Relaxed structures: Im-3 IrAs3(100) on F-43m TiPtSn(100)

1 cell of IrAs3(100) on 4 of TiPtSn(100), with [010] along [01-1]; the film is strained by +2.9% and +2.9% in the plane and −1.2% along its normal. The learned potential PET-MAD placed the film on the substrate, for up to three pairs of terminations. DFT then relaxed up to 6 Å on each side of the interface, with the rest of the substrate held and the rest of the film rigid, and the same atoms of each slab alone.

The interface (72 As, 24 Ir, 32 Pt, 32 Sn and 32 Ti atoms), relaxed in r2SCAN+rVV10:
192
Lattice="0 8.7377 0 -8.7377 0 0 0 0 64" pbc="T T F"
Pt -4.374 2.181 7.368
Pt -0.005 6.55 7.368
Sn -0.004 0.301 8.332
Sn -0.006 4.059 8.331
Sn -4.373 4.67 8.332
Sn -4.375 8.428 8.331
Ti -6.458 2.185 8.662
Ti -2.291 2.183 8.665
Ti -6.66 6.552 8.665
Ti -2.089 6.554 8.662
Pt -6.556 4.365 10.06
Pt -2.188 4.367 10.062
Pt -6.557 8.736 10.062
Pt -2.188 8.734 10.06
Ti -4.369 0 11.569
Ti 0 0.002 11.57
Sn -6.553 2.183 11.631
Sn -2.183 2.182 11.631
Ti -4.369 4.371 11.57
Ti 0 4.369 11.569
Sn -6.552 6.551 11.631
Sn -2.184 6.551 11.631
Pt -4.369 2.184 13.142
Pt 0 2.184 13.142
Pt -4.369 6.553 13.142
Pt 0 6.553 13.142
Sn -4.369 0 14.687
Sn 0 0 14.687
Ti -6.553 2.184 14.687
Ti -2.184 2.184 14.687
Sn -4.369 4.369 14.687
Sn 0 4.369 14.687
Ti -6.553 6.553 14.687
Ti -2.184 6.553 14.687
Pt -6.553 0 16.231
Pt -2.184 0 16.231
Pt -6.553 4.369 16.231
Pt -2.184 4.369 16.231
Ti -4.369 0 17.776
Ti 0 0 17.776
Sn -6.553 2.184 17.776
Sn -2.184 2.184 17.776
Ti -4.369 4.369 17.776
Ti 0 4.369 17.776
Sn -6.553 6.553 17.776
Sn -2.184 6.553 17.776
Pt -4.369 2.184 19.32
Pt 0 2.184 19.32
Pt -4.369 6.553 19.32
Pt 0 6.553 19.32
Sn -4.369 0 20.865
Sn 0 0 20.865
Ti -6.553 2.184 20.865
Ti -2.184 2.184 20.865
Sn -4.369 4.369 20.865
Sn 0 4.369 20.865
Ti -6.553 6.553 20.865
Ti -2.184 6.553 20.865
Pt -6.553 0 22.41
Pt -2.184 0 22.41
Pt -6.553 4.369 22.41
Pt -2.184 4.369 22.41
Ti -4.369 0 23.954
Ti 0 0 23.954
Sn -6.553 2.184 23.954
Sn -2.184 2.184 23.954
Ti -4.369 4.369 23.954
Ti 0 4.369 23.954
Sn -6.553 6.553 23.954
Sn -2.184 6.553 23.954
Pt -4.369 2.184 25.499
Pt 0 2.184 25.499
Pt -4.369 6.553 25.499
Pt 0 6.553 25.499
Ti -2.176 2.166 27.043
Sn -0.002 4.371 27.022
Ti -2.186 6.546 27.01
Ti -6.546 6.586 27.017
Sn -8.724 8.736 27.027
Sn -4.345 0.008 27.077
Ti -6.56 2.202 27.057
Sn -4.398 4.362 27.06
Pt -2.189 4.298 28.541
Pt -6.553 0.103 28.581
Pt -2.124 0.055 28.598
Pt -6.601 4.337 28.59
Sn -2.487 6.546 29.916
Sn -6.307 6.552 29.937
Ti -8.69 0.329 30.074
Ti -0.094 4.238 30.086
Ti -4.363 0.107 30.333
Sn -6.395 2.241 30.345
Sn -2.372 2.19 30.301
Ti -4.382 4.216 30.28
Pt -0.022 2.314 31.644
Pt -4.409 6.377 31.734
As -7.99 7.303 31.73
As -0.996 5.75 31.885
As -5.525 0.348 32.702
As -3.048 0.273 32.677
As -4.348 3.472 32.761
Ir -6.564 2.48 33.525
Ir -2.151 2.447 33.58
Ir -2.198 6.853 33.738
Ir -6.535 6.976 33.658
As -4.392 5.593 34.105
As -7.442 4.698 34.301
As -8.727 1.577 34.363
As -1.294 4.63 34.459
As -0.009 7.81 34.543
As -5.637 1.79 35.636
As -3.103 1.769 35.657
As -5.621 7.895 35.714
As -3.118 7.89 35.727
As -7.385 4.768 36.851
As -1.298 4.765 36.926
As -8.725 1.672 37.02
As -8.727 7.894 37.078
Ir -6.543 2.594 37.78
Ir -2.174 2.594 37.781
Ir -6.544 6.963 37.781
Ir -2.176 6.964 37.781
As -5.688 0.409 38.641
As -3.031 0.411 38.641
As -4.359 3.511 38.578
As -4.359 6.046 38.578
As -7.473 3.461 39.879
As -1.245 3.461 39.88
As -7.473 6.095 39.88
As -1.245 6.095 39.878
As -5.688 0.411 41.118
As -3.031 0.41 41.118
As -4.359 3.511 41.18
As -4.359 6.045 41.18
Ir -6.545 2.595 41.977
Ir -2.175 2.595 41.978
Ir -6.543 6.963 41.978
Ir -2.174 6.963 41.977
As -8.728 1.677 42.775
As -7.4 4.78 42.838
As -1.319 4.778 42.837
As -8.728 7.879 42.775
As -5.613 1.726 44.075
As -3.104 1.726 44.076
As -5.614 7.83 44.076
As -3.105 7.83 44.075
As -7.4 4.779 45.314
As -1.319 4.779 45.314
As -8.727 1.677 45.376
As -8.728 7.88 45.376
Ir -6.543 2.594 46.173
Ir -2.174 2.594 46.174
Ir -6.544 6.963 46.174
Ir -2.176 6.964 46.174
As -5.688 0.409 47.034
As -3.031 0.411 47.034
As -4.359 3.511 46.971
As -4.359 6.046 46.971
As -7.473 3.461 48.272
As -1.245 3.461 48.273
As -7.473 6.095 48.273
As -1.245 6.095 48.271
As -5.688 0.411 49.511
As -3.031 0.41 49.511
As -4.359 3.511 49.572
As -4.359 6.045 49.573
Ir -6.545 2.595 50.37
Ir -2.175 2.595 50.37
Ir -6.543 6.963 50.37
Ir -2.174 6.963 50.37
As -8.728 1.677 51.168
As -8.728 7.879 51.168
As -7.413 4.773 51.27
As -1.305 4.774 51.269
As -5.615 1.718 52.434
As -3.106 1.717 52.433
As -5.619 7.87 52.417
As -3.102 7.868 52.416
As -8.73 1.662 53.765
As -7.436 4.784 53.783
As -1.285 4.785 53.783
As -8.73 7.883 53.776
Ir -6.474 7.001 54.419
Ir -2.249 7.002 54.419
Ir -6.525 2.564 54.542
Ir -2.197 2.562 54.543
As -4.361 3.602 54.891
As -4.362 5.944 54.912
As -5.579 0.383 55.281
As -3.144 0.382 55.285
As -7.616 3.238 56.692
As -1.116 3.24 56.694

The strained slab of Im-3 IrAs3(100) alone (72 As and 24 Ir atoms), relaxed in r2SCAN+rVV10:
96
Lattice="0 8.7377 0 -8.7377 0 0 0 0 38.4" pbc="T T F"
As -7.599 6.241 6.619
As -1.111 6.24 6.62
As -5.559 0.449 7.993
As -3.151 0.45 7.996
As -4.354 3.626 8.253
As -4.354 5.96 8.442
Ir -6.518 6.993 8.739
Ir -2.191 6.994 8.739
Ir -6.476 2.579 8.832
Ir -2.232 2.579 8.832
As -8.723 1.682 9.485
As -7.439 4.809 9.485
As -1.271 4.81 9.486
As -8.723 7.918 9.497
As -5.614 1.75 10.846
As -3.095 1.751 10.846
As -5.604 7.898 10.829
As -3.106 7.899 10.829
As -7.41 4.833 11.997
As -1.3 4.834 11.997
As -8.723 1.717 12.092
As -8.724 7.928 12.1
Ir -6.539 2.646 12.903
Ir -2.17 2.646 12.903
Ir -6.54 7.015 12.903
Ir -2.171 7.016 12.903
As -4.354 3.562 13.701
As -4.355 6.098 13.701
As -5.683 0.461 13.763
As -3.027 0.463 13.764
As -7.469 3.513 15.001
As -1.241 3.513 15.002
As -7.469 6.147 15.002
As -1.24 6.147 15.001
As -5.683 0.462 16.24
As -3.026 0.462 16.24
As -4.355 3.562 16.302
As -4.354 6.097 16.302
Ir -6.54 2.647 17.1
Ir -2.171 2.646 17.1
Ir -6.539 7.015 17.1
Ir -2.17 7.015 17.099
As -8.724 1.729 17.897
As -8.723 7.931 17.897
As -7.396 4.831 17.96
As -1.314 4.83 17.96
As -5.609 1.778 19.197
As -3.1 1.778 19.199
As -5.61 7.882 19.199
As -3.1 7.881 19.198
As -7.395 4.83 20.437
As -1.314 4.831 20.437
As -8.723 1.728 20.499
As -8.724 7.931 20.498
Ir -6.539 2.646 21.296
Ir -2.17 2.646 21.296
Ir -6.54 7.015 21.296
Ir -2.171 7.016 21.296
As -4.354 3.562 22.093
As -4.355 6.098 22.093
As -5.683 0.461 22.156
As -3.027 0.463 22.157
As -7.469 3.513 23.394
As -1.241 3.513 23.395
As -7.469 6.147 23.395
As -1.24 6.147 23.394
As -5.683 0.462 24.633
As -3.026 0.462 24.633
As -4.355 3.562 24.695
As -4.354 6.097 24.695
Ir -6.54 2.647 25.493
Ir -2.171 2.646 25.493
Ir -6.539 7.015 25.493
Ir -2.17 7.015 25.492
As -8.724 1.729 26.29
As -8.723 7.931 26.29
As -7.409 4.825 26.392
As -1.301 4.826 26.392
As -5.615 7.921 27.539
As -3.098 7.919 27.538
As -5.611 1.769 27.556
As -3.102 1.768 27.556
As -8.726 1.714 28.888
As -7.432 4.835 28.905
As -1.28 4.836 28.906
As -8.726 7.935 28.899
Ir -6.469 7.053 29.542
Ir -2.244 7.054 29.542
Ir -6.52 2.616 29.665
Ir -2.193 2.614 29.666
As -4.357 3.654 30.013
As -4.357 5.995 30.035
As -5.575 0.434 30.403
As -3.14 0.433 30.407
As -7.612 3.29 31.815
As -1.112 3.292 31.817
